Relaxed structures: amorphous Si50Al36Ca14 oxynitride with 30% N

A learned potential made each cell by melting and quenching, and DFT then relaxed it at 0 K.

A cell of the glass, with its volume free (Al14Ca6N18O42Si21), relaxed in r2SCAN+rVV10:
101
Lattice="10.7866 0 0 0 10.7866 0 0 0 10.7866" pbc="T T T"
Si 1.538 3.068 0.162
Si 1.665 6.091 0.208
O 10.66 3.425 0.286
Al 9.146 2.178 0.512
Al 10.657 10.039 0.735
N 5.364 2.155 0.878
Ca 3.569 9.21 0.899
O 6.323 5.379 0.964
Si 7.899 4.822 1.122
O 1.543 10.33 1.124
O 10.23 0.968 1.222
O 9.754 8.712 1.449
O 1.925 2.426 1.683
N 8.23 3.342 1.84
O 4.55 7.355 1.829
O 1.467 6.233 1.909
O 8.545 6.104 1.95
O 4.204 4.689 2.076
Si 5.23 5.94 2.073
Al 0.983 0.914 2.158
O 4.582 0.025 2.362
Si 5.416 1.446 2.358
Al 3.182 3.392 2.647
Si 9.53 9.106 2.999
O 7.945 9.425 3.142
N 6.939 1.272 3.19
Si 7.807 2.793 3.41
Si 1.312 5.609 3.371
N 10.659 10.288 3.362
N 4.334 2.22 3.544
O 2.774 9.401 3.482
O 2.011 4.177 3.644
O 5.896 6.232 3.582
Al 9.152 6.218 3.568
Al 3.594 0.421 3.809
O 1.812 0.84 3.819
O 10.521 5.118 3.811
O 10.004 7.763 3.88
Si 1.379 9.973 4.046
Si 7.189 10.586 4.049
Ca 4.042 7.688 4.072
O 9.23 2.714 4.255
N 6.626 3.807 4.329
O 5.751 9.883 4.547
N 1.892 6.582 4.66
Si 5.094 3.103 4.834
Si 6.637 5.462 4.844
Al 10.326 3.782 5.116
N 8.221 6.001 5.135
O 4.102 4.338 5.181
Al 0.501 7.646 5.263
N 8.054 0.075 5.408
O 1.031 9.322 5.504
O 3.675 0.226 5.556
Ca 10.217 0.512 5.595
Al 2.58 5.096 5.642
Si 4.869 10.065 5.947
O 1.04 4.268 6.035
O 5.419 2.271 6.166
O 5.788 6.127 6.166
O 4.407 8.496 6.19
O 10.246 7.19 6.547
O 10.178 2.559 6.601
Si 8.64 6.94 6.584
N 7.703 8.362 6.816
Si 7.725 10.088 6.839
Al 5.93 8.103 7.14
O 3.264 5.766 7.197
N 5.92 10.156 7.356
Al 0.82 3.288 7.474
O 2.138 2.177 7.579
Si 4.861 5.759 7.565
Al 5.927 2.836 7.705
N 8.852 0.164 7.771
O 7.708 3.165 7.841
Al 9.011 2.063 7.891
O 8.275 6.086 7.913
O 0.785 0.046 8.23
Ca 2.823 8.059 8.339
N 5.643 4.546 8.4
O 5.092 7.193 8.376
Si 2.169 0.912 8.618
O 10.591 4.119 8.587
N 3.369 10.497 8.649
Si 5.007 0.075 8.747
Al 7.514 4.75 8.671
Si 10.077 0.078 8.899
N 5.495 1.691 8.985
O 9.907 1.658 9.409
O 10.026 9.65 9.94
O 1.896 1.766 10.033
Si 10.201 4.729 10.026
O 5.647 10.394 10.244
N 8.463 4.762 10.277
N 0.082 6.193 10.391
O 2.551 7.353 10.447
Si 6.172 1.24 10.512
Ca 4.601 3.971 10.496
Ca 9.053 7.472 10.49
O 7.761 1.287 10.673
N 2.323 4.503 10.684

A cell of the glass, with its volume free (Al15Ca5N17O40Si19), relaxed in r2SCAN+rVV10:
96
Lattice="10.4875 0 0 0 10.4875 0 0 0 10.4875" pbc="T T T"
N 6.571 0.669 0.093
Al 1.373 4.326 0.057
O 2.874 3.374 0.158
O 2.305 6.179 0.282
Si 0.769 7.03 0.301
N 5.705 3.062 0.409
Si 5.989 4.906 0.394
O 0.402 1.55 0.721
O 6.821 8.446 1.003
Si 5.439 7.632 1.258
Si 5.939 1.415 1.393
N 2.365 10.069 1.375
N 5.742 5.985 1.728
O 0.841 4.106 1.782
O 0.436 7.507 1.774
Si 1.272 0.733 1.863
Ca 8.882 8.48 1.883
Ca 9.197 2.768 2.06
O 4.768 0.59 2.194
O 4.449 8.378 2.308
Si 3.669 9.844 2.424
O 7.128 1.66 2.517
O 10.398 0.249 2.694
O 1.997 1.924 2.837
O 7.339 4.151 2.913
Si 1.511 3.489 3.12
Si 6.581 5.581 3.156
O 7.828 6.663 3.345
O 4.874 2.915 3.576
Al 6.602 2.769 3.738
Ca 1.738 7.66 3.661
O 2.734 4.349 3.827
O 8.234 9.504 3.901
O 3.119 9.748 3.933
O 0.273 3.283 4.166
O 10.436 6.465 4.247
Al 9.827 10.228 4.236
Si 4.275 4.171 4.408
N 5.421 5.447 4.435
Si 8.928 6.459 4.615
Ca 3.486 1.11 4.904
O 0.4 9.063 4.89
O 5.912 8.334 5.061
O 8.428 5.025 5.218
Si 7.419 8.869 5.176
O 9.601 1.04 5.385
O 6.939 2.382 5.381
Al 5.146 6.853 5.598
Al 0.172 2.463 5.701
O 3.349 6.805 5.691
O 8.373 7.624 5.651
O 4.204 3.459 5.927
O 7.384 10.184 6.221
Al 8.162 1.496 6.356
Al 0.549 8.685 6.539
O 4.987 0.884 6.577
N 1.708 2.005 6.558
O 9.26 3.037 6.703
Si 8.432 4.448 6.705
Al 5.717 2.662 6.89
O 0.969 6.982 6.966
Si 2.534 6.415 7.057
O 6.839 4.176 7.217
O 1.738 9.758 7.196
Al 2.912 3.231 7.261
O 5.841 6.705 7.323
Si 6.186 0.139 7.402
O 2.355 4.856 7.403
O 9.654 8.632 7.685
Si 1.571 0.786 7.792
N 7.048 1.567 7.888
N 8.861 5.575 7.882
O 4.39 2.94 8.31
Al 6.92 5.649 8.268
N 3.295 7.216 8.324
Al 10.244 6.812 8.367
Al 5.046 7.881 8.42
N 6.004 9.368 8.459
N 10.479 0.623 8.677
O 2.712 1 8.871
Si 10.027 9.456 9.095
O 0.754 3.256 9.217
Al 9.006 4.681 9.64
N 0.644 8.239 9.609
Si 10.332 2.018 9.722
Al 7.207 2.073 9.663
Ca 2.815 9.468 9.663
N 4.651 5.093 9.781
Si 3.635 6.446 9.818
Si 4.263 3.421 9.895
N 7.337 5.335 10.011
N 0.004 5.701 10.025
N 8.838 2.835 10.076
O 8.74 9.43 10.073
Al 6.963 9.529 10.063
N 4.656 7.713 10.268

A cell of the glass, with its volume free (Al14Ca6N18O42Si21), relaxed in r2SCAN+rVV10:
101
Lattice="10.6843 0 0 0 10.6843 0 0 0 10.6843" pbc="T T T"
Si 7.889 0.21 0.06
N 4.234 9.888 0.218
Ca 9.681 8.47 0.721
O 9.278 0.43 0.848
N 4.359 7.201 0.998
O 6.646 0.487 1.083
O 0.954 1.603 1.076
Si 6.066 7.223 1.208
O 5.47 3.706 1.4
Si 5.459 10.1 1.454
O 6.403 8.772 1.556
Ca 9.26 4.7 2.05
O 9.994 6.754 2.23
N 1.957 6.296 2.399
Si 3.574 6.867 2.483
Si 0.89 2.023 2.591
O 6.599 6.479 2.568
Al 5.892 4.69 2.827
O 0.658 8.839 2.756
O 4.831 10.557 2.898
Si 0.657 7.158 3.013
N 2.224 2.925 3.103
O 10.207 2.897 3.096
N 4.231 5.445 3.148
Ca 4.523 2.073 3.234
O 7.504 4.159 3.249
Al 2.545 4.709 3.169
O 0.691 0.697 3.545
O 3.822 8.05 3.519
Si 0.836 9.864 4.037
Al 6.908 7.287 4.22
Al 4.613 9.37 4.321
O 6.302 8.883 4.427
O 5.426 3.726 4.524
O 8.593 7.62 4.511
Si 9.772 2.919 4.73
N 0.709 7.023 4.77
N 2.289 9.643 4.867
Al 2.185 2.85 4.983
Al 7.2 4.299 5.044
Al 4.452 5.315 5.016
O 2.729 4.546 5.102
O 6.248 5.941 5.147
Ca 8.03 10.28 5.063
O 8.875 1.687 5.198
O 9.067 4.307 5.207
O 3.29 1.57 5.286
N 10.339 9.47 5.295
Si 9.939 7.731 5.358
O 0.534 2.991 5.507
Al 2.146 7.979 5.763
Si 2.906 0.133 5.97
O 3.551 6.886 6.083
N 4.413 9.989 6.105
Ca 0.81 5.102 6.371
O 6.986 3.847 6.81
O 9.676 6.97 6.785
O 6.955 0.432 6.864
Si 0.28 9.953 6.886
N 1.461 0.56 6.977
Si 5.666 10.134 7.251
N 1.254 8.603 7.431
Ca 8.445 2.113 7.476
O 4.387 3.847 7.471
O 9.531 10.258 7.6
Si 5.88 4.379 7.837
O 5.527 6.011 7.849
Al 3.834 6.723 7.828
N 6.677 8.837 7.775
O 2.067 3.062 7.858
O 10.137 4.759 8.171
Si 1.442 1.624 8.347
Si 9.59 6.314 8.267
N 2.441 5.669 8.377
Al 7.948 10.03 8.369
O 4.85 0.231 8.454
Si 3.104 4.138 8.496
O 7.983 6.048 8.541
Al 6.367 7.379 8.786
N 10.658 2.012 9.141
O 4.502 7.848 9.063
Si 0.938 8.485 9.138
O 7.767 0.964 9.316
O 2.526 0.961 9.423
N 10.493 7.161 9.408
N 6.317 3.995 9.461
Al 10.39 3.789 9.674
Si 4.056 0.538 9.801
Si 7.5 5.173 9.936
Al 1.421 6.122 9.935
O 0.359 9.829 9.894
O 3.678 3.951 10.008
O 8.038 9.37 10.109
N 2.115 7.863 10.218
Al 0.036 0.774 10.547
O 8.79 4.356 10.501
N 6.835 6.607 10.548
Si 3.718 8.253 10.486
O 4.787 1.776 10.551
Si 5.105 3.364 10.557
O 0.822 4.663 10.656

A cell of the glass, with its volume free (Al15Ca5N17O40Si19), relaxed in r2SCAN+rVV10:
96
Lattice="10.465 0 0 0 10.465 0 0 0 10.465" pbc="T T T"
O 4.348 5.175 0.223
Si 0.837 9.199 0.177
Si 4.525 3.517 0.285
O 4.127 7.702 0.404
Ca 0.207 6.073 0.542
Si 3.191 6.302 0.455
N 3.265 0.409 0.692
O 7.173 0.933 0.679
O 8.72 5.154 0.668
N 10.413 0.018 0.804
Si 6.49 9.998 0.78
O 6.007 3.344 0.851
Ca 6.593 5.653 0.961
O 3.293 3.073 1.209
O 1.837 8.632 1.397
O 7.741 8.917 1.381
N 9.274 2.577 1.53
Al 3.624 9.242 1.535
Al 7.282 2.333 1.701
Si 2.893 1.59 1.795
O 2.287 6.177 1.768
Si 10.385 1.347 1.906
Si 9.008 4.165 1.909
Al 9.384 9.468 1.994
N 5.442 9.704 2.083
N 1.421 1.853 2.64
O 7.587 3.993 2.719
O 10.061 5.053 2.83
Al 1.782 7.568 2.841
O 10.214 8.037 2.881
Al 6.647 8.467 2.882
O 6.18 6.794 2.969
O 9.542 0.433 3.076
O 3.883 1.474 3.208
O 3.263 8.626 3.28
O 6.685 1.737 3.369
Al 5.391 0.52 3.492
O 3.228 4.284 4.048
Al 2.652 2.624 4.071
N 7.932 8.714 4.193
O 1.712 6.664 4.303
Al 7.3 3.155 4.405
Si 9.467 8.014 4.38
Si 10.047 5.013 4.468
Al 5.866 6.178 4.614
Si 3.917 8.625 4.828
N 5.414 9.537 4.79
Ca 10.35 1.379 4.94
O 9.026 3.801 4.937
O 0.957 4.331 4.979
N 6.157 4.442 5.002
Si 2.356 5.313 4.957
N 9.604 6.504 5.192
O 10.361 9.14 5.208
N 4.302 7.036 5.252
N 2.212 1.862 5.621
Si 6.855 8.826 5.551
N 2.686 9.384 5.826
O 7.835 2.025 5.984
O 6.736 7.23 6.024
Si 1.081 8.958 6.304
Si 2.672 0.553 6.483
Si 5.991 4.156 6.644
N 2.684 5.419 6.622
O 4.946 2.912 6.825
Al 8.906 3.632 6.815
Si 3.99 6.392 6.792
O 7.36 9.644 6.839
Si 10.002 6.496 6.925
O 0.912 0.062 7.032
O 10.17 2.381 7.151
N 0.82 7.599 7.231
Al 7.577 0.863 7.299
O 10.197 4.927 7.303
O 5.281 5.541 7.348
Ca 1.734 3.55 7.4
N 7.427 4.384 7.523
Al 7.119 6.211 7.691
O 8.724 7.03 7.773
N 3.597 0.764 7.885
Si 0.033 1.1 8.103
Si 4.848 1.897 8.093
O 3.9 7.562 8.06
O 9.054 0.433 8.338
O 6.301 1.311 8.357
Al 2.098 7.667 8.545
O 1.194 1.595 9.101
Ca 8.357 8.754 9.123
O 6.535 6.934 9.231
O 4.283 2.888 9.29
N 1.846 9.272 9.308
Al 2.6 0.451 9.438
Al 5.137 7.952 9.36
O 2.125 6.289 9.679
O 6.005 9.398 9.827
O 10.113 8.077 10.446

A cell of the glass, with its volume free (Al14Ca6N18O42Si21), relaxed in r2SCAN+rVV10:
101
Lattice="10.7227 0 0 0 10.7227 0 0 0 10.7227" pbc="T T T"
O 9.297 5.272 0.016
N 4.475 3.855 0.128
O 2.49 10.225 0.18
N 4.812 1.007 0.296
O 6.895 3.344 0.339
Si 2.764 3.813 0.347
O 7.243 9.525 0.252
Si 6.523 8.03 0.506
O 2.432 2.178 0.742
Al 1.763 6.672 1.186
O 0.068 9.731 1.249
Si 5.648 3.883 1.331
Si 9.284 6.206 1.339
Ca 9.227 0.69 1.392
O 10.699 7.074 1.408
O 7.872 7.201 1.412
N 2.212 4.885 1.5
Si 5.02 1.021 1.966
O 5.777 8.162 2.032
O 5.96 5.17 2.161
O 2.18 8.079 2.172
O 6.564 0.547 2.322
O 5.236 2.674 2.389
O 0.39 1.639 2.628
Al 2.177 1.679 2.612
Al 0.442 8.596 2.59
N 3.622 0.443 2.744
N 8.883 5.386 2.744
Al 7.253 6.112 2.821
Al 3.064 9.424 3.134
Si 2.246 4.73 3.191
O 0.873 5.435 3.59
N 8.921 0.712 3.7
N 2.507 3.134 3.73
Si 5.811 8.237 3.652
Si 7.311 0.318 3.777
O 3.451 5.659 3.855
O 1.493 9.722 3.877
Si 10.197 1.78 4.013
O 10.187 8.289 4.033
Al 9.997 5.002 4.057
O 6.845 9.472 4.086
N 6.647 6.902 4.339
N 4.195 8.422 4.256
O 9.654 3.285 4.412
Ca 4.792 2.974 4.628
O 6.424 1.227 4.843
Si 3.406 6.961 4.879
O 0.667 1.691 5.222
Al 0.785 8.737 5.163
Si 1.945 2.893 5.382
N 1.847 7.226 5.524
Ca 8.489 8.223 5.479
O 10.015 5.841 5.698
Al 6.055 6.117 5.884
N 1.325 4.236 6.132
O 4.395 6.547 6.096
N 3.181 2.076 6.177
O 6.352 4.415 6.196
Si 0.931 5.853 6.185
Si 6.87 0.796 6.41
O 7.841 10.281 6.385
Ca 9.742 3.607 6.713
Ca 5.034 8.934 6.848
O 7.503 2.222 6.921
N 0.493 9.325 6.877
O 5.396 0.516 7.082
O 6.747 7.158 7.098
Ca 1.385 0.793 7.233
Si 6.733 3.534 7.527
Al 4.199 1.74 7.577
O 10.349 1.932 7.936
N 1.024 6.384 7.862
Al 1.59 8.179 7.895
O 8.949 7.888 8.061
Al 9.969 9.27 8.244
O 3.331 8.459 8.305
N 5.289 3.103 8.358
O 7.878 4.178 8.49
Si 7.405 7.705 8.464
O 6.691 9.217 8.531
O 4.492 6.127 8.796
O 3.162 1.155 8.91
Al 4.254 4.46 9.114
Si 1.789 5.702 9.132
N 9.073 10.524 9.239
Si 9.873 1.308 9.31
O 6.88 1.075 9.408
N 2.358 4.168 9.423
O 0.665 8.937 9.4
Si 3.86 7.443 9.548
Si 7.414 10.312 9.538
O 7.072 7.06 9.889
Al 5.77 2.23 10.032
O 0.527 0.778 10.081
Al 8.394 3.91 10.186
N 2.367 6.883 10.203
O 9.249 2.378 10.36
Si 3.231 0.901 10.518
O 4.938 8.12 10.519
Si 0.904 9.999 10.613

A cell of the glass, with its volume free (Al15Ca6N19O42Si21), relaxed in r2SCAN+rVV10:
103
Lattice="10.8088 0 0 0 10.8088 0 0 0 10.8088" pbc="T T T"
Al 0.424 6.834 0.424
Ca 5.11 0.169 0.454
Ca 8.059 3.774 0.521
N 4.865 6.893 0.597
N 10.473 8.618 0.558
O 2.747 3.827 0.693
Si 4.254 3.162 0.879
Si 0.732 9.881 0.885
N 5.617 4.109 1.056
Al 6.17 8.023 1.163
O 7.448 6.658 1.323
Si 10.328 1.879 1.567
O 0.241 0.41 1.716
O 1.927 9.507 1.912
O 4.214 1.894 1.955
O 4.986 9.24 1.988
O 0.886 6.054 2.065
Ca 3.244 7.612 2.131
N 0.208 3.272 2.201
Al 1.762 4.174 2.163
O 6.536 0.482 2.292
O 7.182 8.666 2.729
O 8.371 4.249 2.818
N 9.207 1.805 2.906
Al 7.541 5.845 2.958
Si 6.112 9.932 3.009
Si 10.743 6.334 3.431
Ca 6.988 2.361 3.478
Si 9.791 3.491 3.505
N 2.991 3.684 3.451
N 9.12 6.842 3.464
O 9.368 9.631 3.502
Al 1.985 10.268 3.542
Si 3.754 2.172 3.577
Si 8.475 8.367 3.808
Al 9.756 0.412 3.908
N 3.274 0.641 4.098
O 10.657 4.874 4.123
N 6.047 5.732 4.062
O 3.215 6.332 4.149
Al 4.186 4.841 4.232
O 0.837 7.321 4.343
N 2.978 8.943 4.328
O 5.06 2.526 4.542
O 0.623 0.034 4.571
N 5.745 9.974 4.644
Si 2.369 7.483 4.929
Si 4.068 10.141 4.919
O 9.362 3.188 5.135
O 7.806 8.228 5.268
Si 5.785 5.894 5.75
O 9.442 0.564 5.772
Ca 9.153 5.572 5.885
O 7.017 2.35 6.008
N 4.739 4.556 6.04
Al 6.405 8.894 6.053
Si 0.004 10.449 6.099
O 5.129 7.465 6.241
O 10.534 8.905 6.176
Si 5.443 2.957 6.257
Al 8.761 2.161 6.449
N 2.352 7.562 6.632
N 4.191 9.845 6.663
O 7.041 5.849 6.759
O 4.358 1.819 6.96
Al 0.589 7.811 7.246
Si 3.836 8.184 7.162
O 0.979 0.046 7.345
O 10.66 6.265 7.353
Si 4.413 0.347 7.71
O 6.866 9.142 7.731
O 6.04 3.409 7.994
O 8.812 4.494 7.967
N 9.443 1.906 8.204
Al 7.124 4.829 8.187
O 5.703 0.495 8.694
Al 10.161 5.33 8.731
O 4.019 8.052 8.732
O 0.148 8.579 8.747
O 3.22 0.154 8.806
Si 1.629 0.286 8.823
O 0.523 4.04 8.929
Ca 2.829 3.718 9.007
O 1.366 1.862 9.062
Al 5.887 2.176 9.202
Si 10.694 2.579 9.173
Si 7.368 9.271 9.231
O 8.438 7.959 9.528
Si 8.76 1.2 9.623
O 4.241 5.291 9.583
N 8.741 10.309 9.584
Si 9.829 8.931 9.809
N 6.953 5.42 9.871
Al 3.643 6.941 10.009
O 7.337 1.871 10.14
O 4.45 2.326 10.23
O 1.195 10.448 10.23
N 9.908 5.841 10.467
Al 8.248 6.499 10.549
O 6.42 9.158 10.547
N 9.902 2.053 10.681
O 2.074 7.031 10.715
Si 5.481 5.418 10.759
